Relaxed structures from a DFT study of an interstitial O2 molecule in amorphous In-Ga oxide (In:Ga = 1:1)

They can include metastable forms and reference structures, such as a clean host or a free molecule. Learned potentials proposed many of the starting structures, and made any amorphous part.

A periodic cell (Ga36In36O110, charge -2), relaxed in HSE06:
182
Lattice="13.2311 0 0 0 13.2311 0 0 0 13.2311" pbc="T T T"
In 3.083 0.581 0.083
Ga 0.896 3.382 0.082
O 6.647 3.84 0.126
O 6.954 6.576 0.119
In 11.267 1.174 0.343
O 9.075 4.938 0.33
In 5.104 10.466 0.338
O 6.87 9.159 0.647
O 4.202 8.557 0.786
In 10.95 4.368 0.876
O 12.532 5.572 0.919
O 1.87 4.587 1.032
O 12.838 2.542 1.098
O 9.231 11.752 1.084
Ga 0.335 9.1 1.177
Ga 7.551 5.154 1.333
O 4.686 5.767 1.276
O 1.781 7.59 1.29
O 6.311 11.734 1.453
O 12.244 13.077 1.531
In 5.966 2.49 1.588
O 11.96 10.109 1.664
In 5.81 7.589 1.791
O 2 0.66 1.852
O 9.756 1.319 1.905
Ga 3.443 4.673 2.008
In 7.847 10.379 2.039
O 1.605 10.011 2.22
O 4.058 2.958 2.295
Ga 3.04 8.838 2.279
In 0.75 6.019 2.379
O 4.208 0.08 2.605
O 9.331 9.139 2.639
Ga 9.358 12.852 2.568
O 7.129 3.901 2.725
O 4.08 10.429 2.69
Ga 12.138 11.593 2.724
In 2.5 11.874 2.747
In 0.153 1.146 2.756
O 7.217 6.398 2.758
O 12.917 7.959 2.778
Ga 11.1 8.731 2.75
O 10.407 4.084 2.87
Ga 5.949 12.739 2.934
O 6.687 1.234 3.12
Ga 3.28 1.579 3.272
Ga 10.295 2.346 3.361
O 2.506 5.347 3.441
O 10.368 6.984 3.378
O 6.702 9 3.414
O 4.024 7.883 3.613
O 7.936 12.088 3.552
O 0.454 12.205 3.583
O 10.682 12.275 3.728
O 1.618 2.139 4.002
O 12.843 5.34 4.01
Ga 11.013 5.438 4.032
In 8.463 7.734 3.976
O 11.872 1.747 4.109
Ga 6.65 5.045 4.131
O 11.753 9.832 4.244
In 5.094 9.808 4.407
Ga 0.006 8.618 4.498
Ga 3.436 6.402 4.643
O 9.224 1.592 4.651
O 4.876 5.089 4.731
O 5.514 11.99 4.655
Ga 7.391 1.836 4.773
O 2.656 12.353 4.849
O 1.513 7.21 4.948
O 4.208 1.601 4.982
O 7.764 6.092 5.214
O 1.157 9.809 5.252
In 10.925 0.315 5.426
Ga 1.032 11.638 5.443
O 6.866 3.481 5.483
Ga 4.202 13.035 5.536
Ga 0.196 5.998 5.638
In 7.496 11.979 5.641
Ga 1.409 2.689 5.706
O 10.581 4.834 5.702
O 9.241 8.808 5.69
O 12.293 7.614 5.795
In 4.714 3.402 6.024
In 10.748 10.267 5.961
O 6.943 0.675 6.149
O 3.952 9.688 6.126
O 12.618 12.319 6.081
O 6.763 10.132 6.241
O 0.177 3.967 6.269
In 8.614 4.768 6.493
O 3.528 6.785 6.521
In 2.277 8.529 6.501
O 9.565 12.067 6.472
O 2.713 3.526 6.731
O 1.397 1.304 7.008
In 11.473 3.384 6.977
Ga 8.072 9.019 7.05
O 11.695 1.329 7.115
O 9.432 3.019 7.255
O 4.421 12.89 7.344
O 1.544 11.473 7.382
Ga 13.164 0.241 7.463
O 0.436 6.329 7.458
Ga 12.584 7.895 7.632
In 5.253 9.379 7.63
O 11.97 9.86 7.603
O 6.804 8.051 7.92
O 4.654 2.449 7.99
In 6.081 0.769 8.14
Ga 2.808 1.999 8.2
O 1.04 8.812 8.195
O 9.018 10.021 8.231
In 0.946 4.53 8.291
O 8.659 5.701 8.303
Ga 3.887 6.299 8.273
O 5.452 5.291 8.413
Ga 9.115 12.034 8.391
O 7.274 12.201 8.444
Ga 0.25 10.707 8.561
In 3.118 11.952 8.7
O 7.059 2.548 8.803
O 12.186 4.063 8.837
O 11.242 7.554 8.837
Ga 8.888 2.534 8.893
O 4.004 8.078 8.874
O 13.031 12.514 9.025
O 2.635 5.356 9.194
O 9.225 0.759 9.327
O 4.799 10.595 9.254
Ga 5.751 3.719 9.373
In 7.027 6.528 9.367
In 10.658 9.508 9.412
O 2.621 0.594 9.462
O 1.701 2.886 9.486
O 10.417 11.628 9.583
In 10.092 6.076 9.74
O 1.971 10.854 10.09
O 9.637 3.591 10.202
O 12.768 9.703 10.193
O 5.593 0.292 10.262
In 1.541 8.722 10.255
In 6.413 11.612 10.316
Ga 4.744 8.908 10.514
O 8.586 7.3 10.56
In 11.72 12.86 10.606
O 6.885 4.738 10.688
Ga 1.368 1.253 10.756
O 4.702 3.106 10.78
In 11.809 3.462 10.823
O 12.714 1.473 10.881
O 5.846 7.45 10.932
In 2.645 4.114 10.959
Ga 8.626 0.547 11.067
O 11.219 5.498 11.322
O 1.264 7.052 11.379
Ga 5.661 1.659 11.507
O 3.224 8.916 11.501
O 10.434 9.081 11.475
O 8.106 12.074 11.471
O 5.92 10.043 11.56
O 7.537 1.863 11.683
O 0.429 4.287 11.746
In 8.441 3.766 11.942
O 3.648 5.573 11.945
Ga 2.018 11.278 11.944
O 10.175 0.285 12.037
O 1.553 13.068 11.977
In 7.558 8.239 12.113
Ga 12.279 9.791 12.065
O 9.309 9.648 12.16
O 11.508 11.448 12.177
O 2.153 2.349 12.256
In 5.613 5.398 12.296
In 12.791 6.391 12.255
Ga 9.655 11.546 12.533
O 10.681 2.949 12.626
O 0.845 10.106 12.696
In 2.891 7.277 12.788
O 3.497 11.686 13.03
O 12.416 8.255 13.118
O 5.025 1.341 13.196
